Relaxed structures: amorphous Ta50Hf40Zr10 oxide

A learned potential made each cell by melting and quenching, and DFT then relaxed it at 0 K.

A cell of the glass, with its volume free (Hf12O70Ta16Zr3), relaxed in r2SCAN+rVV10:
101
Lattice="10.9642 0 0 0 10.9642 0 0 0 10.9642" pbc="T T T"
O 4.594 8.206 0.048
Ta 2.843 3.363 0.147
Hf 8.35 9.234 0.08
Zr 10.743 5.161 0.177
Hf 0.954 10.899 0.373
O 2.048 1.674 0.894
O 4.505 2.527 1.001
O 1.144 3.938 0.955
O 8.974 4.987 1.158
Ta 3.834 9.357 1.249
Ta 8.848 1.188 1.448
O 6.701 1.536 1.377
O 3.386 4.956 1.384
O 0.671 6.348 1.37
O 9.511 8.121 1.48
O 5.491 6.446 1.663
O 10.689 0.762 1.8
O 8.105 10.411 1.832
O 2.049 10.334 2.056
O 5.319 9.868 2.245
O 6.672 4.166 2.496
O 2.906 8.143 2.457
Hf 1.707 5.288 2.733
Ta 5.43 2.365 2.753
O 8.84 2.447 2.809
Ta 8.65 4.387 2.869
Hf 2.043 1.382 2.969
O 4.004 1.207 3.235
Ta 9.559 7.816 3.247
O 10.604 4.398 3.295
Ta 5.213 5.478 3.26
O 2.054 3.352 3.431
O 0.539 7.334 3.638
Ta 1.586 8.979 3.601
Zr 6.822 10.26 3.627
O 7.992 8.675 3.732
O 4.678 3.727 3.843
O 10.539 9.516 3.796
O 3.508 6.145 3.87
O 8.786 6.106 3.876
O 6.569 1.444 4.058
O 0.372 1.758 4.097
O 1.582 10.75 4.436
O 8.631 0.218 4.569
O 6.225 6.253 4.603
O 7.876 3.821 4.782
Ta 10.545 0.227 4.935
O 1.537 5.316 4.937
Hf 0.45 3.561 4.987
O 5.753 9.232 5.054
O 2.395 8.413 5.232
Ta 7.925 1.98 5.551
Ta 2.662 6.643 5.744
O 9.813 2.006 5.834
Hf 8.281 5.463 6.017
O 10.171 4.761 6.051
O 7.972 7.508 6.107
Ta 6.077 7.705 6.063
O 4.373 6.794 6.434
O 6.958 0.742 6.593
O 10.762 10.586 6.642
O 1.345 3.552 6.906
O 7.848 3.228 7.191
O 2.809 1.122 7.268
O 6.646 5.743 7.258
O 4.372 3.741 7.386
O 1.689 6.488 7.4
O 9.249 6.114 7.84
O 6.276 8.554 7.797
Ta 2.845 2.874 7.936
Hf 0.102 5.14 7.867
Zr 6.972 10.551 8.249
O 2.903 8.923 8.315
O 8.775 0.91 8.506
O 0.144 8.64 8.571
Hf 10.296 10.429 8.594
O 5.111 0.115 8.71
Hf 5.88 4.382 8.666
Hf 7.67 7.094 8.685
O 8.535 9.191 8.811
Hf 3.144 10.829 8.801
Ta 8.523 2.869 9.059
O 10.239 3.724 9.075
O 1.111 0.333 9.35
Ta 1.677 7.836 9.291
O 6.476 2.426 9.403
O 1.964 3.861 9.423
O 7.758 4.583 9.458
O 5.767 6.305 9.497
O 3.554 1.998 9.623
O 0.299 6.283 9.57
O 4.491 4.358 10.192
O 2.844 6.529 10.154
O 6.951 10.642 10.386
Hf 5.48 1.18 10.626
O 7.86 7.413 10.583
O 10.015 10.361 10.704
O 1.75 9.009 10.823
O 8.96 2.191 10.857
Ta 4.518 6.216 10.942
O 3.764 10.804 10.913

A cell of the glass, with its volume free (Hf13O72Ta16Zr3), relaxed in r2SCAN+rVV10:
104
Lattice="10.9283 0 0 0 10.9283 0 0 0 10.9283" pbc="T T T"
O 2.502 10.03 0.004
Ta 1.667 0.745 0.16
O 9.676 2.977 0.238
O 9.009 10.058 0.15
O 2.361 2.53 0.258
O 9.072 7.078 0.44
O 4.864 0.807 0.646
O 6.939 8.507 0.555
O 4.143 7.748 0.684
O 7.599 4.867 1.012
O 0.003 0.69 1.13
Hf 4.101 9.836 1.193
O 8.341 1.168 1.546
Ta 7.325 6.796 1.55
Hf 10.894 6.786 1.529
Ta 7.996 3.142 1.584
Zr 7.648 10.079 1.87
O 3.228 4.729 1.989
O 2.667 0.463 2.065
O 1.985 7.3 2.072
Ta 3.832 6.51 2.261
O 5.721 6.325 2.539
O 5.746 10.192 2.522
O 0.456 5.193 2.713
O 1.186 2.531 2.826
O 9.478 3.392 2.792
O 9.014 6.209 2.782
Hf 10.215 1.38 2.898
O 7.584 8.232 2.867
O 6.813 2.992 3.039
O 3.887 8.583 3.018
O 0.041 8.094 3.174
O 9.103 10.196 3.347
Ta 2.03 4.216 3.513
Ta 2.187 1.019 3.86
O 2.93 6.096 4.02
Ta 1.993 8.144 4.003
Hf 9.217 8.178 4.044
O 1.87 9.949 4.01
Ta 9.887 4.837 4.172
O 0.353 0.785 4.416
O 8.871 1.571 4.398
O 3.98 0.557 4.489
O 2.94 2.872 4.531
Hf 5.075 9.713 4.52
O 6.607 0.463 4.72
Ta 7.066 2.233 4.837
O 0.56 4.259 4.929
O 9.81 6.475 5.095
O 8.47 4.075 5.336
O 6.556 8.512 5.346
O 3.559 8.506 5.366
O 5.438 2.947 5.686
O 1.174 7.627 5.73
O 5.97 5.821 5.754
O 9.581 8.965 5.829
Zr 9.014 0.037 5.862
O 2.188 1.029 6.386
Hf 4.133 1.507 6.413
O 4.939 10.54 6.51
O 7.948 1.975 6.595
Ta 6.512 7.27 6.783
Hf 4.847 4.673 6.949
O 3.366 5.91 6.864
Hf 10.292 7.159 6.996
O 10.447 0.485 7.089
O 8.243 6.78 7.062
Hf 2.816 7.78 7.076
O 7.601 10.363 7.208
Ta 8.477 3.722 7.391
O 10.035 4.905 7.517
O 3.597 3.152 7.637
O 4.981 8.392 7.627
O 1.747 9.504 7.765
Ta 1.227 0.3 7.866
O 6.626 3.831 7.905
Ta 5.995 10.161 8.098
O 1.025 6.69 8.171
O 5.167 1.095 8.301
O 5.6 6.011 8.437
O 9.905 8.35 8.528
O 9.289 2.534 8.674
O 6.997 8.38 8.802
O 1.024 3.432 8.859
O 2.509 1.16 9.153
O 3.204 7.667 9.183
O 8.394 4.898 9.305
Ta 2.778 3.306 9.47
O 0.195 0.546 9.643
Hf 10.296 4.205 9.642
O 7.266 0.42 9.669
Hf 5.162 7.751 9.769
Hf 6.529 4.635 9.868
Ta 1.698 6.735 9.879
O 5.066 9.796 9.921
O 4.856 3.273 9.963
O 2.882 5.133 9.981
Hf 8.67 8.465 9.982
Ta 5.696 1.492 10.12
Zr 9.263 1.093 10.353
O 7.109 2.712 10.75
O 0.401 5.444 10.845
O 6.154 6.327 10.851
O 0.684 7.927 10.882

A cell of the glass, with its volume free (Hf13O72Ta16Zr3), relaxed in r2SCAN+rVV10:
104
Lattice="11.0849 0 0 0 11.0849 0 0 0 11.0849" pbc="T T T"
O 2.11 5.092 0.243
Ta 8.492 1.538 0.32
Zr 0.187 4.229 0.27
O 6.594 5.464 0.282
O 1.176 8.273 0.274
O 3.209 1.938 0.435
O 2.867 10.42 0.434
O 5.306 0.568 0.734
O 9.978 2.714 0.678
O 0.638 0.561 0.869
O 7.076 2.595 0.852
O 10.219 9.368 1.069
O 4.793 3.621 1.309
Hf 6.336 7.36 1.295
O 10.376 5.562 1.461
O 5.067 8.846 1.674
Hf 1.297 9.898 1.797
O 9.143 0.724 1.915
O 2.613 7.159 1.922
O 1.087 3.028 1.953
O 7.719 8.677 1.983
Ta 4.428 10.518 1.996
Ta 3.095 3.01 2.087
Zr 6.553 4.322 2.22
O 7.665 6.085 2.355
Ta 10.779 1.657 2.468
O 5.218 6.044 2.611
O 8.54 3.777 2.828
Ta 9.374 8.991 2.768
O 2.835 10.119 2.985
O 3.081 4.603 3.053
Ta 9.418 5.548 3.085
O 0.527 0.223 3.31
O 3.742 1.833 3.315
Ta 3.486 6.445 3.384
O 0.348 8.841 3.361
O 5.401 10.946 3.573
O 9.397 7.361 3.677
O 6.199 3.234 3.892
O 10.126 2.276 4.098
O 11.054 5.148 4.072
O 4.315 8.035 4.197
O 9.312 10.14 4.261
O 7.513 1.151 4.451
Hf 5.416 1.506 4.645
Hf 8.32 2.938 4.799
O 8.389 5.076 4.931
O 2.459 6.095 4.978
Hf 0.373 10.023 5.041
O 1.622 3.025 5.052
O 1.677 0.314 5.612
Ta 1.048 4.789 5.557
O 6.852 9.266 5.711
O 6.075 6.645 5.836
Ta 5.149 8.435 5.776
Zr 8.085 10.833 5.851
O 4.016 1.714 6.254
O 4.251 10.012 6.266
O 6.852 3.603 6.421
O 1.42 8.845 6.406
Ta 2.086 1.863 6.491
Ta 7.449 5.574 6.498
O 6.3 0.915 6.566
O 10.59 4.42 6.601
O 10.137 10.503 6.552
O 8.843 1.8 6.674
O 1.03 6.19 7.043
O 8.778 6.785 7.039
O 3.993 7.581 7.224
O 2.274 3.828 7.321
O 0.539 1.827 7.614
Hf 4.666 0.257 7.69
Ta 2.007 7.679 7.697
Hf 7.294 2.333 7.985
Hf 10.11 0.754 8.066
O 8.398 4.478 8.086
Hf 10.238 5.792 8.096
O 8.037 10.803 8.051
O 2.888 0.791 8.491
O 6.257 6.232 8.456
O 5.581 9.532 8.559
O 0.339 7.661 8.832
O 5.838 1.223 9.099
O 2.811 6.067 9.117
Ta 2.348 4.144 9.161
Hf 4.883 7.674 9.153
O 0.361 4.862 9.442
O 2.905 8.394 9.404
O 8.913 8.725 9.417
O 8.887 1.789 9.455
Ta 7.371 9.738 9.508
O 0.159 10.736 9.462
O 3.998 3.469 9.559
O 6.689 3.502 9.607
Ta 7.396 5.303 9.674
O 9.117 5.987 9.954
O 1.325 2.738 10.11
Hf 10.703 8.967 10.193
Hf 1.938 0.774 10.388
O 6.563 8.13 10.397
Hf 5.2 2.313 10.802
O 7.798 10.879 10.888
Ta 2.547 6.964 11.008
O 4.425 7.004 11.048

A cell of the glass, with its volume free (Hf13O72Ta16Zr3), relaxed in r2SCAN+rVV10:
104
Lattice="11.1243 0 0 0 11.1243 0 0 0 11.1243" pbc="T T T"
O 8.903 9 0.311
O 2.429 0.003 0.627
O 0.087 2.005 0.739
Ta 3.71 1.397 0.799
O 4.523 7.978 0.88
O 5.2 3.007 0.987
O 8.462 6.164 0.979
Hf 0.476 11.054 1.083
O 1.802 7.098 1.218
O 5.904 9.936 1.178
Hf 3.619 6.194 1.307
O 5.779 5.571 1.435
Hf 7.881 10.429 1.377
Hf 10.49 6.819 1.484
O 10.883 4.912 1.635
O 0.393 8.997 1.664
Ta 1.244 3.718 1.796
O 2.412 2.138 2.096
O 7.516 1.129 2.231
O 4.781 0.961 2.328
O 2.648 4.74 2.321
O 9.723 10.822 2.324
Ta 6.197 2.294 2.577
O 7.416 3.943 2.627
Ta 7.391 5.788 2.559
Hf 5.021 8.792 2.723
Ta 1.853 8.314 2.795
O 3.187 9.665 2.807
O 0.891 0.238 3.103
O 7.188 9.289 3.09
O 9.084 6.945 3.15
O 3.498 7.246 3.158
O 0.55 6.791 3.402
O 6.087 7.044 3.391
O 0.596 3.239 3.648
Ta 10.467 10.639 4.11
Hf 1.998 1.538 4.318
O 0.59 9.016 4.341
O 6.11 2.439 4.453
O 3.467 2.852 4.481
Ta 10.338 7.357 4.643
O 9.378 9.077 4.67
O 8.529 0.14 4.808
O 7.331 5.555 4.839
O 6.023 11.025 4.819
Ta 7.426 9.628 4.906
O 10.006 5.331 4.956
O 5.223 8.689 5.01
O 2.95 0.056 5.203
Ta 0.441 4.178 5.309
O 0.008 0.678 5.418
Ta 5.909 6.78 5.401
O 4.756 5.349 5.644
Hf 4.719 3.318 5.849
O 1.568 5.546 5.794
O 7.672 7.896 5.91
O 1.351 2.62 6.033
Zr 7.14 1.265 6.133
Hf 4.459 10.455 6.094
Hf 8.456 4.561 6.278
O 6.986 3.249 6.537
O 10.187 3.467 6.534
O 10.71 7.282 6.469
O 5.085 1.293 6.638
O 6.821 10.069 6.888
O 2.668 8.666 7.003
O 8.991 1.149 7.136
Hf 11.063 1.658 7.266
Zr 1.438 7.012 7.285
O 5.765 7.259 7.316
O 3.642 3.116 7.56
O 8.351 5.358 7.948
Ta 7.148 8.413 7.926
O 1.052 0.183 8.031
O 3.831 10.791 8.072
Ta 2.074 9.8 8.447
O 6.746 1.203 8.475
O 1.065 2.97 8.628
O 2.054 5.725 8.551
O 0.569 8.501 8.614
Hf 4.699 1.559 8.728
O 8.845 9.961 8.661
O 8.605 7.639 8.914
Ta 8.444 0.65 9.053
O 10.055 1.702 9.266
O 5.208 3.482 9.333
Hf 2.949 4.074 9.266
O 6.143 9.082 9.331
O 10.116 4.494 9.927
Ta 10.013 8.803 9.895
Hf 8.53 5.757 9.953
O 6.517 6.14 9.969
O 2.862 9.189 10.012
O 3.201 2.188 10.166
Ta 0.005 3.048 10.184
O 10.989 10.357 10.419
O 4.884 0.444 10.538
O 7.663 3.941 10.644
O 10.404 7.037 10.585
Zr 4.749 9.517 10.648
O 3.891 5.229 10.684
O 8.069 0.43 10.844
Ta 5.915 4.535 10.752
O 1.563 3.985 10.989

A cell of the glass, with its volume free (Hf12O67Ta14Zr4), relaxed in r2SCAN+rVV10:
97
Lattice="10.8581 0 0 0 10.8581 0 0 0 10.8581" pbc="T T T"
Hf 2.727 5.264 0.098
O 9.025 7.482 0.231
O 8.524 10.287 0.165
O 0.463 5.311 0.346
Ta 7.357 8.738 0.292
O 9.082 3.869 0.444
Ta 8.01 5.599 0.408
O 4.017 8.871 0.509
O 1.979 7.154 0.759
Hf 4.776 10.7 0.769
O 1.705 2.818 1.077
O 6.641 7.105 1.137
O 2.647 10.698 1.486
Ta 0.005 6.717 1.572
Ta 2.582 8.685 1.709
O 3.825 5.228 1.776
O 0.398 8.685 1.803
O 6.391 9.719 1.782
O 6.905 4.803 1.932
O 4.513 1.491 1.974
O 9.21 5.861 2.069
Zr 5.377 6.154 2.481
Zr 2.056 1.576 2.602
O 0.949 5.956 2.916
O 3.839 7.859 2.896
O 8.872 9.509 2.915
O 0.342 0.641 3.087
O 6.673 2.737 3.455
Ta 10.754 9.614 3.539
O 9.341 3.054 3.618
O 6.442 7.737 3.61
O 1.097 3.147 3.7
Hf 7.921 4.339 3.727
O 1.956 9.245 3.727
Ta 7.153 9.419 3.705
Ta 5.24 1.671 3.753
O 5.919 10.832 4.127
O 3.278 1.692 4.188
O 5.848 5.401 4.343
O 10.551 7.918 4.397
Ta 1.473 4.765 4.569
O 8.228 6.277 4.61
O 2.822 6.205 4.667
Hf 10.243 1.805 4.84
Ta 3.103 7.997 4.879
O 10.122 10.509 5.1
O 10.679 5.309 5.209
O 4.875 8.012 5.49
O 7.664 9.061 5.518
O 5.137 2.441 5.551
Ta 6.405 6.756 5.593
O 8.28 1.172 5.78
Ta 9.663 6.89 5.755
O 1.142 1.504 5.94
O 7.726 3.949 5.872
O 2.427 3.964 5.942
Hf 3.12 2.031 6.303
O 2.04 8.265 6.376
O 10.074 2.959 6.545
O 3.913 0.189 6.593
Hf 6.77 2.305 6.712
Hf 8.854 10.305 6.802
O 9.93 8.448 6.901
O 5.527 5.859 6.996
O 7.923 6.74 6.961
O 10.195 6.056 7.463
Hf 8.956 4.408 7.572
O 10.817 10.667 7.63
O 6.609 0.453 7.848
Hf 0.231 1.78 7.902
O 4.988 2.72 8.04
Zr 1.103 9.051 8.015
O 4.989 8.428 8.086
O 2.27 1.931 8.159
Zr 4.505 10.3 8.286
O 7.384 3.363 8.369
O 9.04 1.192 8.487
O 8.35 9.465 8.595
Hf 5.414 6.687 8.796
Hf 9.166 7.485 8.767
O 10.244 3.525 8.886
O 2.612 9.869 8.887
O 0.137 7.983 9.34
O 8.697 5.556 9.418
Ta 7.755 0.356 9.516
O 3.738 6.228 9.644
O 7.072 7.552 9.617
Ta 5.788 3.197 9.665
O 1.748 3.951 9.716
O 4.211 0.821 9.988
O 0.531 1.635 10.08
Hf 2.609 2.1 10.096
O 6.131 9.953 10.131
O 6.304 4.998 10.158
O 6.736 1.75 10.483
O 4.097 3.484 10.547
Ta 10.836 3.462 10.651

A cell of the glass, with its volume free (Hf12O70Ta16Zr3), relaxed in r2SCAN+rVV10:
101
Lattice="10.7509 0 0 0 10.7509 0 0 0 10.7509" pbc="T T T"
O 1.518 0.22 0.112
O 8.977 5.566 0.102
Ta 10.556 6.954 0.215
O 8.046 3.35 0.316
O 0.238 8.92 0.269
O 6.727 7.413 0.382
Hf 5.879 3.367 0.53
O 6.179 10.066 0.569
Ta 2.683 5.528 0.992
O 10.361 1.697 1.139
Ta 8.496 1.572 1.157
O 1.661 7.191 1.235
O 4.479 4.628 1.365
O 9.192 7.717 1.468
O 8.755 10.422 1.562
Hf 0.115 10.469 1.556
O 1.917 4.012 1.781
Hf 7.409 8.77 1.756
O 2.928 9.36 1.772
O 4.028 1.709 1.931
O 6.64 1.879 1.871
Ta 8.72 4.732 1.911
O 6.748 4.762 1.982
O 10.391 5.679 2.116
Ta 2.273 2.193 2.304
O 3.599 6.457 2.623
O 6.092 7.418 2.739
O 8.875 2.981 2.788
O 1.309 0.688 2.952
Ta 5.336 5.657 3.009
O 0.307 9.082 3.182
Hf 2.608 8.234 3.346
O 6.291 10.009 3.252
Zr 5.378 0.973 3.368
Hf 9.994 7.237 3.448
O 8.385 5.681 3.569
O 8.295 8.447 3.703
O 9.56 0.537 3.897
O 2.576 2.777 3.976
O 1.305 6.799 3.965
O 4.876 4.339 4.294
O 4.289 8.538 4.488
O 6.766 1.838 4.588
Ta 8.574 2.009 4.595
Zr 6.449 8.335 4.612
Ta 0.34 10.391 4.836
O 6.081 6.28 4.915
O 2.104 9.57 4.947
O 4.1 0.877 4.985
O 9.023 3.672 5.349
O 10.017 6.435 5.318
O 0.865 1.194 5.695
O 0.914 3.822 5.735
Hf 8.171 5.612 5.685
Hf 1.202 5.795 5.714
Hf 2.642 2.243 5.955
O 3.26 6.076 5.996
Hf 3.828 9.807 6.084
Ta 4.938 5.004 6.234
O 7.79 7.674 6.201
O 10.41 9.369 6.216
O 5.918 9.392 6.335
O 9.025 1.34 6.383
O 4.045 3.456 6.739
O 6.734 4.67 6.824
O 1.137 7.43 6.946
Hf 10.245 3.135 7.08
O 9.328 5.063 7.338
O 2.983 0.656 7.362
O 3.436 8.609 7.544
Ta 7.206 8.713 7.708
O 1.522 2.612 7.81
O 1.654 5.185 7.805
O 4.855 6.123 7.948
Ta 0.058 8.48 8.043
Hf 2.94 6.82 8.139
O 6.79 0.082 8.187
O 8.919 9.511 8.209
Ta 8.614 0.911 8.334
O 8.247 2.776 8.276
O 7.337 6.911 8.549
O 10.515 1.135 8.579
O 1.205 9.821 8.633
Ta 1.796 0.919 8.959
O 5.778 8.744 9.012
O 10.364 3.793 9.101
Zr 8.316 4.723 9.067
O 9.833 7.246 9.179
Ta 1.51 4.045 9.303
O 1.458 7.518 9.433
Ta 5.738 6.789 9.731
O 3.651 10.46 9.722
Ta 5.522 10.741 9.767
O 6.29 4.868 9.91
O 3.159 5.005 9.931
O 5.47 1.863 10.028
O 2.24 2.435 10.142
O 8.195 0.901 10.165
O 3.923 7.399 10.234
Hf 2.388 8.992 10.649
O 0.87 5.275 10.691
